Relaxed structures: amorphous SiO2/HfO2 with an oxide layer of 75% Ba and 25% Zr

Each slab has the added oxide between SiO2 below and HfO2 above. Learned potentials melted, quenched and relaxed it. DFT then relaxed only its middle, for up to 12 steps.

A slab (Ba6Hf24O106Si24Zr2), relaxed in r2SCAN:
162
Lattice="10.5 0 0 0 10.5 0 0 0 30" pbc="T T F"
O 6.786 10.088 5.449
O 4.285 0.281 5.643
O 1.712 0.873 5.578
O 9.535 0.22 5.654
O 4.627 8.132 5.709
O 7.779 2.079 6.009
O 3.583 2.873 6.001
O 4.343 5.45 5.956
O 2.183 6.984 6.024
Si 5.308 9.598 6.06
Si 8.001 0.454 6.187
Si 3.167 1.306 6.21
O 9.868 6.897 6.333
Si 0.483 0.132 6.389
Si 3.774 6.914 6.42
O 8.024 4.979 6.6
O 0.832 9.074 6.663
Si 4.42 4.039 6.784
Si 0.841 7.464 6.812
Si 7.532 3.424 6.932
O 5.934 3.531 6.991
Si 8.569 6.41 7.223
O 7.524 7.674 7.465
O 5.565 9.463 7.657
O 7.997 10.326 7.716
O 0.487 0.898 7.836
O 3.092 1.121 7.815
O 3.866 6.94 8.065
Si 7.041 9.083 8.219
O 8.294 2.97 8.284
O 3.903 4.361 8.298
O 1.005 6.893 8.336
O 9.058 6.115 8.733
Si 1.804 0.98 8.781
Si 3.947 5.738 9.171
O 1.986 9.913 9.311
Si 10.265 6.915 9.368
O 5.442 6.103 9.835
O 10.127 8.476 9.811
O 7 8.562 9.758
Si 8.207 2.85 9.95
O 1.526 1.9 10.075
O 2.91 5.794 10.378
Si 0.982 9.278 10.385
O 8.463 4.339 10.51
O 9.343 1.871 10.594
O 0.26 6.05 10.601
Si 6.243 7.328 10.627
O 6.777 2.399 10.671
Si 1.704 6.489 11.174
O 1.786 8.104 11.225
O 0.344 10.475 11.213
Si 0.363 1.78 11.331
O 7.455 6.539 11.497
O 5.327 8.086 11.655
O 0.622 3.413 11.781
Si 8.054 5.062 11.882
Si 6.38 2.571 12.309
Ba 8.508 9.997 12.401
O 1.579 5.778 12.595
O 4.769 2.698 12.682
O 6.938 4.132 12.654
Si 0.427 4.601 12.82
O 9.38 5.153 12.844
O 0.163 1.391 13.021
O 7.001 1.354 13.133
Ba 4.788 6.674 13.473
O 2.528 1.846 13.996
Si 3.879 2.748 14.07
Si 1.196 0.892 14.196
O 3.462 4.38 14.244
O 1.666 9.835 14.163
O 0.862 4.349 14.385
O 9.58 9.357 14.804
O 2.304 6.765 14.887
O 6.648 7.257 14.948
Si 2.174 5.137 15.051
Hf 0.826 8.253 15.218
O 4.687 2.337 15.394
O 9.957 6.768 15.419
O 0.458 1.206 15.65
Ba 5.95 0.081 15.855
Ba 9.653 3.624 16.216
Hf 8.154 7.037 16.16
Hf 9.481 10.39 16.535
O 8.141 1.335 16.569
Ba 5.125 4.697 16.605
O 2.344 4.76 16.574
O 7.694 5.192 16.795
O 7.941 8.931 16.883
O 0.949 9.141 16.98
Ba 2.415 1.727 17.625
O 0.88 3.633 18.349
O 3.627 10.031 18.295
O 3.647 6.851 18.435
O 6.376 3.335 18.471
O 3.763 3.66 18.497
O 1.096 6.793 18.501
O 6.381 6.932 18.512
O 8.861 6.924 18.495
O 6.419 10.418 18.489
O 9.104 10.43 18.607
O 8.836 3.371 18.68
Hf 2.368 8.449 18.678
Zr 2.228 5.101 18.82
Hf 7.579 1.663 18.893
Hf 7.573 5.126 18.919
Hf 7.499 8.629 18.96
O 0.854 1.547 19.902
Hf 10.224 6.878 20.035
O 0.851 8.789 19.997
Zr 4.817 10.421 20.011
Hf 4.916 3.323 20.095
Hf 10.317 3.334 20.061
Hf 4.908 6.873 20.073
Hf 10.281 10.465 20.247
O 6.122 1.616 20.295
O 6.046 5.123 20.264
O 6.002 8.66 20.323
O 0.826 5.127 20.391
O 3.635 1.617 20.493
O 3.518 5.197 20.549
O 8.814 5.231 20.518
O 3.462 8.566 20.482
O 8.801 8.63 20.537
O 8.806 1.622 20.569
O 4.685 3.397 22.207
O 9.936 3.393 22.204
O 4.685 6.895 22.206
O 9.934 6.891 22.204
O 4.685 10.393 22.206
O 9.934 10.391 22.205
O 2.156 3.393 22.403
O 7.407 3.392 22.401
O 2.157 6.894 22.401
O 7.406 6.892 22.4
O 2.157 10.394 22.402
O 7.405 10.392 22.4
Hf 3.269 1.644 22.691
Hf 8.519 1.642 22.686
Hf 3.269 5.145 22.69
Hf 8.52 5.142 22.687
Hf 3.271 8.644 22.689
Hf 8.519 8.643 22.687
Hf 0.682 3.392 23.79
Hf 5.934 3.392 23.792
Hf 0.682 6.891 23.79
Hf 5.933 6.891 23.79
Hf 0.683 10.391 23.791
Hf 5.933 10.391 23.791
O 1.827 1.642 24.214
O 4.635 1.645 24.165
O 7.078 1.642 24.213
O 9.885 1.645 24.162
O 1.826 5.142 24.212
O 4.635 5.149 24.166
O 7.078 5.141 24.212
O 9.885 5.144 24.163
O 1.827 8.643 24.214
O 4.636 8.645 24.165
O 7.079 8.641 24.21
O 9.885 8.643 24.162

A slab (Ba6Hf24O106Si24Zr2), relaxed in r2SCAN:
162
Lattice="10.5 0 0 0 10.5 0 0 0 29" pbc="T T F"
O 10.209 9.089 5.113
O 7.659 10.104 5.104
O 9.969 1.146 5.201
O 5.818 1.536 5.218
O 5.078 9.391 5.178
O 4.571 6.675 5.294
O 2.568 8.235 5.314
O 1.618 2.688 5.464
Si 9.177 10.267 5.634
Si 6.171 0 5.679
O 4.926 4.071 5.665
O 2.42 5.132 5.705
Si 4.148 8.184 5.768
Si 1.2 8.951 5.828
O 1.77 10.483 5.839
O 7.561 3.459 5.853
Si 0.911 1.338 5.97
Si 6.017 2.934 6.058
Si 4.015 5.354 6.082
Si 1.333 4.062 6.298
O 10.188 4.301 6.305
Si 8.727 3.839 6.942
O 0.701 8.116 7.132
O 6.209 0.022 7.309
O 9.097 10.41 7.274
O 4.386 8.223 7.39
O 0.667 1.459 7.569
O 5.759 2.565 7.628
O 4.184 5.686 7.691
O 1.819 3.884 7.82
O 8.077 5.046 7.803
O 8.884 2.545 7.915
Si 9.695 1.157 8.16
Si 5.887 1.155 8.419
Si 4.749 7.035 8.451
O 6.361 6.863 8.661
Si 0.97 7.788 8.666
O 1.647 6.352 8.844
Si 1.24 4.749 9.123
Si 7.508 5.769 9.088
O 9.985 8.031 9.234
O 1.966 8.874 9.338
O 4.534 0.96 9.369
O 7.061 1.104 9.536
O 10.228 4.678 9.463
O 9.642 0.739 9.72
O 4.171 7.432 9.9
O 7.235 4.646 10.237
O 2.313 4.237 10.286
O 8.236 6.681 10.418
Si 8.198 0.478 10.503
Si 9.101 8.101 10.536
Si 2.969 8.351 10.492
O 8.076 9.322 10.546
Si 3.901 0.8 10.904
O 2.493 1.708 11.05
O 3.481 9.719 11.193
Ba 5.157 3.797 11.47
O 2.164 7.429 11.541
Si 2.067 3.259 11.558
Si 7.752 5.482 11.625
O 10.005 7.966 11.85
O 8.309 1.024 11.973
O 0.518 3.318 12.033
O 4.869 1.22 12.088
O 8.943 4.806 12.408
O 6.516 5.88 12.477
Si 0.893 7.395 12.573
Ba 0.27 0.513 12.678
O 3.042 3.793 12.707
Si 10.38 4.415 13.101
O 0.671 5.875 13.074
O 1.183 8.505 13.667
O 5.488 3.411 13.993
O 1.805 1.922 14.09
Ba 6.92 1.315 14.153
Ba 3.611 9.499 14.238
Zr 3.658 2.787 14.538
O 10.263 3.764 14.538
O 5.907 8.515 14.731
Ba 5.703 5.757 15.295
O 9.368 1.023 15.401
O 4.178 1.089 15.598
Zr 0.552 2.049 15.757
O 3.433 4.094 15.933
O 1.598 0.33 16.031
O 8.244 8.012 16.033
Si 6.796 8.823 16.02
Ba 0.484 8.08 16.078
O 7.03 10.407 16.287
O 2.936 8.605 16.568
Hf 3.121 0.601 17.312
Hf 8.575 0.702 17.416
O 6.153 8.154 17.388
O 1.797 2.47 17.508
O 9.786 2.589 17.459
O 9.604 5.792 17.642
O 10.272 10.01 17.564
O 7.23 2.441 17.703
O 7.088 5.601 17.672
O 4.379 5.922 17.687
O 1.885 5.918 17.764
Hf 3.175 4.145 17.996
Hf 8.245 7.374 18.011
O 4.215 2.162 18.119
Hf 8.484 4.086 18.166
Hf 3.281 7.599 18.238
O 4.171 9.8 18.486
O 8.061 9.459 18.58
Hf 0.527 2.372 19.236
Hf 5.842 2.439 19.233
Hf 0.522 5.921 19.236
O 9.886 7.686 19.22
Hf 5.955 9.236 19.24
Hf 5.724 5.837 19.271
O 9.37 1.056 19.467
O 4.604 4.166 19.476
Hf 10.217 9.731 19.503
O 1.51 0.557 19.598
O 9.848 4.128 19.589
O 6.518 0.633 19.74
O 1.861 4.056 19.66
O 7.133 4.093 19.744
O 1.891 7.562 19.724
O 4.699 7.564 19.663
O 7.168 7.397 19.759
O 0.646 2.345 21.39
O 5.897 2.347 21.394
O 0.652 5.848 21.392
O 5.9 5.845 21.393
O 0.649 9.349 21.393
O 5.9 9.348 21.394
O 3.175 2.347 21.592
O 8.426 2.345 21.589
O 3.179 5.845 21.59
O 8.428 5.846 21.587
O 3.178 9.347 21.59
O 8.427 9.346 21.597
Hf 2.064 0.595 21.875
Hf 7.315 0.596 21.879
Hf 2.065 4.096 21.877
Hf 7.314 4.096 21.876
Hf 2.066 7.596 21.876
Hf 7.316 7.595 21.878
Hf 4.65 2.345 22.981
Hf 9.901 2.345 22.977
Hf 4.652 5.844 22.98
Hf 9.901 5.844 22.978
Hf 4.652 9.346 22.979
Hf 9.904 9.345 22.981
O 0.7 0.597 23.35
O 0.697 4.095 23.347
O 0.699 7.597 23.349
O 3.506 0.596 23.403
O 5.948 0.597 23.352
O 8.758 0.598 23.405
O 3.505 4.096 23.405
O 5.947 4.095 23.35
O 8.756 4.096 23.4
O 3.508 7.596 23.402
O 5.949 7.594 23.351
O 8.758 7.593 23.404

A slab (Ba6Hf24O106Si24Zr2), relaxed in r2SCAN:
162
Lattice="10.5 0 0 0 10.5 0 0 0 30" pbc="T T F"
O 7.376 3.233 5.188
O 6.539 0.26 5.596
Si 7.037 1.801 5.973
O 9.09 5.178 6.088
O 6.461 5.6 6.142
Si 7.638 4.477 6.229
O 8.537 1.467 6.501
O 4.227 7.091 6.601
O 10.352 9.984 6.557
O 5.668 2.308 6.713
O 6.605 8.215 6.66
O 0.634 2.072 6.781
O 10.481 7.232 6.816
Si 6.073 9.755 6.812
O 4.453 9.65 6.949
Si 5.798 6.813 6.971
Si 9.944 0.983 7.087
O 2.06 8.692 7.083
O 3.15 3.108 7.178
O 0.946 4.693 7.189
Si 10.15 5.696 7.213
Si 0.469 8.68 7.333
Si 3.575 8.362 7.419
Si 1.544 3.213 7.519
O 7.687 3.846 7.727
Si 4.573 2.698 7.838
O 6.627 10.364 8.228
O 5.784 6.479 8.578
O 9.738 0.863 8.688
O 9.519 5.755 8.706
O 4.537 1.378 8.794
O 5.279 3.87 8.753
O 0.088 8.867 8.915
O 3.736 7.984 9.008
O 1.504 2.949 9.106
Si 6.876 3.673 9.111
Si 5.978 0.838 9.36
O 1.594 0.426 9.634
O 7.004 2.106 9.595
Si 0.1 10.31 9.618
Si 4.982 7.236 9.783
O 7.55 4.588 10.221
Si 8.819 5.632 10.196
Si 1.767 1.884 10.314
O 6.115 8.34 10.299
O 5.598 0.419 10.879
O 4.565 6.269 10.929
O 9.992 4.925 11.019
O 8.161 6.888 11.023
O 10.236 10.107 11.151
O 3.078 1.637 11.269
O 0.544 2.311 11.323
Si 7.081 8.045 11.561
Si 4.477 1.043 11.932
Si 0.398 3.889 11.855
O 1.84 4.414 12.096
O 8.104 9.22 12.053
Si 9.64 9.51 12.537
O 5.087 2.274 12.727
Ba 4.098 4.833 12.725
O 6.027 8.003 12.845
Ba 7.604 1.659 12.895
O 4.171 10.218 12.874
O 10.465 8.184 13.047
O 9.9 3.585 13.148
O 9.743 0.163 13.633
Si 5.308 9.265 13.722
O 9.149 6.133 13.951
Ba 1.61 1.106 14.063
O 6.482 10.216 14.236
Si 9.162 4.535 14.259
Si 10.381 7.165 14.315
O 7.754 3.886 14.588
O 1.207 6.222 14.558
O 2.206 3.668 14.897
O 4.462 8.548 14.916
Si 1.285 4.845 15.496
O 10.188 4.379 15.574
O 10.062 7.974 15.684
O 2.052 10.015 16.335
Ba 7.463 8.974 16.383
Ba 4.135 3.737 16.642
Ba 8.371 2.956 16.911
Zr 3.879 8.779 16.871
O 1.847 5.162 16.969
O 5.948 2.208 17.112
Zr 0.575 9.018 17.174
O 5.326 10.077 17.202
O 9.479 10.444 17.301
O 5.002 7.105 17.526
O 2.229 7.721 17.632
Hf 5.675 1.034 18.609
O 3.65 2.116 18.738
Hf 1.858 6.027 18.838
O 0.018 7.342 18.789
O 7.385 4.709 18.91
O 7.456 7.278 18.942
O 3.562 9.894 18.947
O 0.412 1.94 18.952
O 7.594 1.919 19.016
O 0.145 4.797 19.027
O 3.84 5.025 18.967
O 7.355 10.003 19.009
Hf 5.709 6.092 19.107
O 0.603 9.88 19.121
Hf 9.187 0.646 19.295
Hf 2.133 0.882 19.426
Hf 9.026 6.071 19.497
O 5.541 2.316 20.419
O 2.19 7.509 20.362
O 5.398 7.517 20.433
Hf 7.34 3.312 20.532
Hf 0.357 3.383 20.529
Hf 3.846 3.527 20.467
Hf 7.249 8.716 20.498
Hf 0.383 8.518 20.594
Hf 3.826 8.813 20.599
O 9.17 2.237 20.798
O 2.156 2.279 20.848
O 2.038 4.803 20.855
O 5.611 4.803 20.935
O 9.096 7.465 20.921
O 9.142 9.959 20.937
O 9.03 4.753 21.03
O 5.568 9.965 21.007
O 2.111 10.057 21.075
O 7.337 3.634 22.649
O 0.34 3.628 22.655
O 3.834 3.629 22.654
O 0.334 8.88 22.652
O 3.842 8.881 22.65
O 7.333 8.882 22.652
O 3.839 0.905 22.846
O 7.337 0.91 22.837
O 0.339 6.154 22.848
O 3.837 6.156 22.844
O 7.336 6.157 22.845
O 0.336 0.904 22.852
Hf 2.087 5.04 23.14
Hf 5.585 5.041 23.135
Hf 9.086 5.043 23.135
Hf 2.086 10.292 23.135
Hf 5.589 10.289 23.135
Hf 9.084 10.292 23.136
Hf 0.336 2.377 24.239
Hf 3.838 2.374 24.237
Hf 7.336 2.376 24.231
Hf 0.337 7.626 24.235
Hf 3.838 7.626 24.235
Hf 7.336 7.626 24.236
O 2.086 3.667 24.614
O 5.585 3.666 24.605
O 9.085 3.669 24.607
O 2.087 8.919 24.604
O 5.586 8.918 24.611
O 9.081 8.919 24.608
O 2.088 1.227 24.663
O 5.591 1.225 24.66
O 9.082 1.228 24.663
O 2.088 6.478 24.663
O 5.585 6.475 24.662
O 9.086 6.478 24.661

A slab (Ba6Hf24O106Si24Zr2), relaxed in r2SCAN:
162
Lattice="10.5 0 0 0 10.5 0 0 0 30" pbc="T T F"
O 6.931 1.698 5.42
O 6.355 4.455 5.649
O 7.755 9.486 5.644
O 8.863 3.273 5.769
O 6.727 7.056 5.919
O 9.401 7.14 6.006
Si 7.271 3.165 6.064
Si 6.895 0.259 6.221
O 5.298 10.439 6.223
O 0.881 2.665 6.256
O 4.234 6.1 6.334
Si 8.002 7.991 6.305
Si 5.842 5.8 6.464
O 1.516 6.285 6.472
O 3.029 1.208 6.841
Si 10.006 3.238 6.906
O 3.01 3.944 6.864
Si 10.464 6.344 7.013
Si 2.876 5.554 7.057
Si 2.219 2.569 7.175
Si 4.367 0.51 7.427
O 10.113 4.796 7.351
O 7.133 3.147 7.676
O 7.339 0.576 7.78
O 8.03 8.326 7.89
O 6.109 5.636 8.052
O 9.803 2.257 8.224
O 5.075 1.674 8.329
O 10.271 7.116 8.437
O 4.183 9.731 8.389
Si 6.678 1.872 8.547
O 2.779 5.827 8.657
O 1.797 2.549 8.755
Si 8.895 7.682 9.095
O 1.648 8.553 9.224
O 5.932 7.835 9.326
Si 0.318 2.589 9.464
Si 6.389 6.297 9.46
Si 2.375 7.233 9.61
O 7.998 6.319 9.678
Si 4.805 8.92 9.684
O 7.309 2.058 10
O 0.436 4.037 10.239
O 3.733 7.903 10.415
O 9.09 8.507 10.395
O 10.112 1.596 10.555
O 3.152 4.159 10.638
O 5.641 5.43 10.635
O 1.604 6.375 10.805
O 5.543 9.91 10.79
Si 1.682 4.763 10.999
Si 8.513 1.847 11.118
Si 4.504 4.581 11.442
Ba 0.496 9.561 11.4
O 8.163 0.305 11.585
Si 6.673 10.278 11.936
O 8.52 3.035 12.132
O 5.149 3.246 12.052
Ba 8.874 5.472 12.222
O 1.415 4.584 12.606
O 3.912 5.519 12.641
O 6.078 0.938 12.875
O 6.787 9.01 12.933
O 3.542 1.398 13.19
Si 4.993 2.094 13.185
Ba 4.221 8.036 13.37
O 9.261 8.07 13.442
Si 2.567 5.205 13.627
O 2.095 9.658 13.578
O 6.997 6.623 13.856
Si 7.736 8.067 13.905
O 2.151 6.613 14.217
Si 2.901 0.343 14.323
O 5.476 2.666 14.63
O 3.082 4.119 14.659
O 1.914 1.291 15.205
O 4.128 10.167 15.161
Ba 0.291 7.735 15.432
O 7.499 8.434 15.516
O 8.8 5.636 15.56
O 5.068 6.076 15.599
O 9.205 1.957 15.712
Hf 4.713 4.137 15.769
Ba 6.673 0.673 16.045
Hf 6.947 6.444 16.115
Zr 8.927 3.846 16.424
Hf 0.529 1.451 16.52
O 6.758 4.3 16.775
O 0.354 3.688 16.855
O 0.605 9.971 16.973
O 3.715 3.59 17.328
Ba 3.663 8.652 17.391
O 6.264 7.151 18.007
O 1.412 7.557 18.238
O 5.69 9.92 18.156
O 1.355 1.915 18.323
O 5.886 2.046 18.325
O 8.862 2.441 18.421
O 8.903 4.827 18.379
O 8.935 7.654 18.426
O 8.743 10.211 18.366
O 3.715 6.126 18.46
Si 3.65 4.5 18.627
Zr 10.497 8.998 18.702
Hf 7.241 8.943 18.845
Hf 7.034 3.63 18.936
Hf 0.215 3.679 18.934
O 2.204 4.431 19.362
O 5.047 4.397 19.479
O 3.434 10.357 19.465
Hf 5.268 0.882 19.8
Hf 5.434 6.412 19.912
Hf 1.876 6.519 19.916
Hf 2.035 1.093 20.035
Hf 8.847 1.058 19.985
Hf 8.912 6.288 19.961
O 0.224 10.45 20.049
O 7.177 5.245 20.182
O 0.139 5.289 20.152
O 7.093 10.407 20.276
O 3.688 2.216 20.451
O 0.061 2.441 20.503
O 7.264 2.44 20.507
O 3.681 7.458 20.496
O 0.16 7.736 20.468
O 7.082 7.706 20.451
O 1.901 1.211 22.12
O 5.404 1.212 22.119
O 8.899 1.206 22.117
O 1.895 6.46 22.117
O 5.402 6.462 22.115
O 8.905 6.455 22.115
O 1.902 3.736 22.308
O 5.401 3.738 22.306
O 8.901 3.731 22.311
O 1.901 8.986 22.309
O 5.401 8.988 22.306
O 8.903 8.983 22.308
Hf 0.151 2.618 22.6
Hf 3.651 2.621 22.601
Hf 7.15 2.618 22.602
Hf 0.151 7.866 22.601
Hf 3.65 7.872 22.598
Hf 7.15 7.87 22.596
Hf 1.901 5.204 23.699
Hf 5.401 5.205 23.697
Hf 8.901 5.203 23.7
Hf 1.901 10.453 23.701
Hf 5.402 10.454 23.7
Hf 8.901 10.452 23.7
O 0.149 1.243 24.072
O 3.651 1.246 24.071
O 7.152 1.245 24.075
O 0.152 4.053 24.126
O 3.652 4.055 24.126
O 7.148 4.056 24.126
O 0.148 6.494 24.076
O 3.649 6.496 24.067
O 7.15 6.497 24.067
O 0.152 9.303 24.128
O 3.652 9.304 24.127
O 7.15 9.304 24.123

A slab (Ba6Hf24O106Si24Zr2), relaxed in r2SCAN:
162
Lattice="10.5 0 0 0 10.5 0 0 0 30" pbc="T T F"
O 0.493 5.216 5.3
O 2.573 7.153 5.488
O 10.473 7.84 5.743
O 10.097 2.412 5.904
Si 1.056 6.641 5.926
O 5.292 7.533 6.008
O 3.752 9.564 6.04
O 7.954 8.522 6.153
Si 0.107 3.94 6.292
Si 3.743 7.962 6.34
O 7.368 5.939 6.368
O 5.491 1.182 6.506
Si 6.806 7.455 6.623
O 10.063 10.273 6.63
Si 9.496 8.738 6.695
O 2.925 1.389 6.779
Si 4.159 0.345 6.932
O 8.011 1.134 7.04
Si 9.605 1.288 7.012
O 1.523 3.655 6.996
O 6.892 3.44 7.16
O 9.396 4.462 7.23
Si 6.64 1.864 7.438
Si 7.82 4.749 7.393
O 1.114 6.364 7.518
Si 2.595 2.684 7.67
O 3.295 7.754 7.905
O 3.906 3.559 7.989
O 6.683 7.696 8.235
O 9.544 8.254 8.256
O 10.08 1.79 8.506
O 5.128 5.672 8.457
O 4.412 10.347 8.469
Si 2.109 6.927 8.65
O 7.615 5.301 8.912
O 6.284 1.548 9.003
O 2.072 2.208 9.106
Si 4.027 4.717 9.11
Si 6.416 6.373 9.12
O 0.957 10.232 9.151
O 2.718 5.624 9.399
Si 0.05 8.887 9.406
Si 0.766 1.323 9.516
Si 5.342 0.417 9.639
O 1.253 7.798 9.703
O 4.538 3.963 10.48
O 9.629 9.223 10.637
O 6.126 6.742 10.677
O 6.48 10.302 10.678
O 4.343 0.745 10.926
O 0.403 1.595 11.046
Si 5.718 0.646 11.881
Si 4.946 3.596 12.035
Si 5.427 6.393 12.14
O 5.959 2.22 12.229
O 3.849 6.453 12.184
Ba 2.494 8.613 12.201
Si 9.584 9.045 12.263
O 5.938 4.851 12.507
O 8.009 8.753 12.489
Si 0.501 1.155 12.627
O 0.149 7.984 12.7
O 9.791 0.066 12.889
O 1.912 0.524 12.976
O 3.781 3.363 13.083
O 5.695 10.131 13.144
O 5.97 7.455 13.305
O 0.181 2.489 13.54
Si 6.787 8.856 13.49
Ba 2.288 5.23 14.308
Ba 3.666 1.239 14.596
O 8.419 1.781 14.839
O 2.458 7.984 14.769
Si 9.904 2.448 15.002
O 7.253 9.2 14.967
Ba 6.925 3.97 15.093
O 0.001 9.247 15.437
O 9.973 3.96 15.62
Zr 8.915 10.35 15.733
O 4.726 5.386 15.815
Si 1.238 8.27 15.813
O 0.05 1.322 15.959
O 0.434 6.853 16.039
O 3.296 2.813 16.331
Ba 4.674 7.801 16.413
O 6.378 2.315 16.947
O 7.919 5.218 17.102
Zr 9.929 5.526 17.102
O 2.072 8.911 17.11
O 2.123 5.134 17.236
Hf 3.983 4.341 17.28
O 8.117 9.8 17.418
Ba 1.329 2.212 17.965
O 3.852 6.534 18.604
O 9.048 6.841 18.566
O 5.613 4.173 18.74
O 0.142 4.484 18.741
O 0.202 0.017 18.768
O 5.636 0.208 18.801
Hf 6.644 2.193 18.802
O 6.309 7.485 18.888
Hf 7.364 5.644 19.044
O 1.031 7.377 19.117
Hf 1.78 9.33 19.075
Hf 7.206 9.387 19.113
O 3.053 3.741 19.273
Hf 2.054 5.636 19.267
O 2.841 0.599 19.374
O 8.064 3.577 19.432
O 8.005 0.848 19.682
Hf 4.7 7.291 20.349
O 3.416 8.838 20.252
Hf 4.447 0.179 20.411
Hf 9.91 7.326 20.389
O 8.654 8.947 20.419
Hf 9.757 0.284 20.456
Hf 9.716 4.009 20.495
Hf 4.54 4.106 20.521
O 5.395 2.153 20.696
O 8.581 5.736 20.715
O 0.131 2.16 20.803
O 5.946 5.619 20.869
O 3.352 5.749 20.905
O 5.858 9.134 20.919
O 0.64 9.167 20.943
O 0.639 5.556 20.955
O 4.656 0.378 22.584
O 9.907 0.375 22.58
O 4.656 3.882 22.586
O 9.908 3.877 22.576
O 4.656 7.378 22.587
O 9.905 7.376 22.577
O 1.936 0.375 22.783
O 7.186 0.374 22.77
O 1.937 3.873 22.78
O 7.186 3.874 22.771
O 1.937 7.376 22.782
O 7.183 7.372 22.778
Hf 0.824 2.124 23.065
Hf 6.071 2.124 23.061
Hf 0.824 5.624 23.062
Hf 6.069 5.622 23.069
Hf 0.823 9.124 23.065
Hf 6.071 9.124 23.064
Hf 3.41 0.374 24.171
Hf 8.657 0.372 24.162
Hf 3.409 3.874 24.172
Hf 8.659 3.872 24.161
Hf 3.409 7.375 24.173
Hf 8.66 7.371 24.163
O 4.706 2.128 24.538
O 9.954 2.127 24.536
O 4.706 5.625 24.548
O 9.955 5.622 24.533
O 4.708 9.127 24.542
O 9.956 9.121 24.536
O 2.264 2.125 24.597
O 7.513 2.122 24.585
O 2.263 5.625 24.592
O 7.514 5.62 24.591
O 2.265 9.125 24.596
O 7.514 9.125 24.585

A slab (Ba6Hf24O106Si24Zr2), relaxed in r2SCAN:
162
Lattice="10.5 0 0 0 10.5 0 0 0 30" pbc="T T F"
O 1.396 0.926 5.487
O 4.021 1.155 5.528
O 2.792 8.955 5.533
O 6.609 2.054 5.682
O 0.823 3.657 5.792
Si 2.76 0.124 5.947
O 9.337 1.757 5.934
O 4.261 6.503 5.984
O 4.731 3.863 6.057
Si 0.438 2.083 6.177
Si 5.057 2.26 6.215
O 1.676 6.366 6.381
Si 2.963 7.455 6.364
O 9.622 5.495 6.593
Si 7.914 2.068 6.687
Si 0.707 5.04 6.73
Si 5.08 5.308 6.782
O 6.716 5.609 6.794
O 8.079 3.522 7.391
Si 8.201 5.135 7.364
O 2.84 0.066 7.566
O 0.707 1.94 7.759
O 5.08 1.998 7.827
O 3.342 8.028 7.841
O 7.493 1.018 7.878
O 5.368 9.921 8.141
O 1.086 4.467 8.243
O 4.499 5.243 8.311
Si 3.788 9.513 8.334
Si 6.01 0.874 8.557
O 8.447 5.785 8.82
Si 0.792 3.009 8.961
O 9.806 2.916 9.571
Si 5.198 5.473 9.836
O 6.276 6.748 9.818
O 8.503 8.319 9.936
O 3.183 9.533 9.851
Si 7.891 6.804 9.952
O 6.006 0.921 10.161
O 1.812 3.006 10.21
O 6.188 4.186 10.2
O 9.141 0.401 10.346
Ba 1.801 6.189 10.371
O 0.513 9.029 10.366
Si 9.352 1.939 10.787
Si 9.46 9.36 10.789
O 4.046 5.618 10.87
Si 2.038 9.299 11.024
O 8.576 6.084 11.241
O 8.019 2.62 11.323
Si 6.703 3.514 11.568
Si 5.801 0.899 11.784
Si 1.367 2.962 11.821
O 1.873 0.137 11.907
O 0.029 2.054 11.884
O 2.354 8.045 11.925
O 4.388 0.31 12.239
O 5.688 2.462 12.248
O 0.979 4.495 12.266
O 9.162 9.233 12.387
O 6.993 0.153 12.55
O 2.659 2.444 12.612
Si 8.057 5.84 12.745
O 7.071 4.53 12.779
Si 2.979 0.857 12.862
O 7.106 7.076 13.082
Si 8.22 10.054 13.498
O 9.333 5.449 13.655
Si 0.339 4.715 13.821
O 8.996 0.652 14.322
O 2.887 0.501 14.396
O 0.187 3.28 14.447
Si 6.615 7.69 14.524
O 1.235 5.773 14.633
Ba 2.524 8.265 14.608
O 7.492 9.068 14.588
O 5.068 7.895 14.768
Ba 8.155 2.927 15.06
O 7.155 6.533 15.564
Ba 0.878 1.141 16.128
Ba 4.65 5.424 16.2
Ba 4.787 0.645 16.309
O 6.168 3.259 16.667
O 2.464 3.966 16.843
O 9.71 4.433 16.823
Zr 1.179 5.503 16.753
O 2.56 6.91 16.948
O 2.708 9.713 16.85
Zr 8.498 6.085 16.993
O 10.082 7.179 16.984
O 0.254 10.343 18.314
O 4.329 2.101 18.45
O 4.822 7.341 18.396
Hf 3.003 8.503 18.389
O 8.107 2.256 18.497
O 0.941 2.38 18.52
O 7.861 4.824 18.547
O 7.896 7.386 18.475
O 4.541 4.635 18.625
O 4.762 9.9 18.561
O 7.888 9.898 18.609
Hf 6.213 3.288 18.692
O 0.951 5.004 18.776
Hf 9.733 8.665 18.833
Hf 2.744 3.437 18.898
Hf 9.714 3.435 18.955
O 1.118 7.958 18.975
Hf 6.295 8.629 19.107
Hf 0.925 0.747 20.015
Hf 4.372 0.751 20.092
Hf 8.008 0.8 20.088
O 6.206 1.82 20.137
Hf 4.593 5.995 20.133
Hf 7.97 6.002 20.233
O 2.667 1.929 20.325
Hf 1.159 6.35 20.256
O 9.696 7.123 20.279
O 3.003 7.191 20.269
O 2.691 9.906 20.261
O 9.744 1.905 20.371
O 6.287 7.173 20.522
O 6.28 4.575 20.555
O 9.556 4.563 20.592
O 2.775 4.669 20.569
O 9.719 9.825 20.587
O 6.237 9.874 20.663
O 0.975 0.497 22.243
O 4.485 0.497 22.245
O 7.974 0.497 22.246
O 0.979 5.748 22.243
O 4.483 5.745 22.244
O 7.977 5.747 22.244
O 0.979 3.217 22.432
O 4.481 3.216 22.434
O 7.983 3.217 22.436
O 0.975 8.468 22.447
O 4.479 8.467 22.444
O 7.973 8.466 22.445
Hf 2.731 4.331 22.721
Hf 6.231 4.333 22.721
Hf 9.731 4.331 22.723
Hf 2.727 9.579 22.728
Hf 6.227 9.584 22.733
Hf 9.723 9.58 22.73
Hf 0.977 1.744 23.826
Hf 4.479 1.745 23.828
Hf 7.979 1.746 23.83
Hf 0.976 6.99 23.833
Hf 4.477 6.991 23.833
Hf 7.974 6.991 23.834
O 2.727 0.445 24.2
O 6.228 0.449 24.209
O 9.724 0.446 24.202
O 2.728 2.887 24.246
O 6.23 2.891 24.247
O 2.727 5.692 24.199
O 6.228 5.694 24.203
O 9.727 5.694 24.201
O 9.732 2.889 24.252
O 2.727 8.134 24.255
O 6.224 8.138 24.262
O 9.723 8.135 24.257
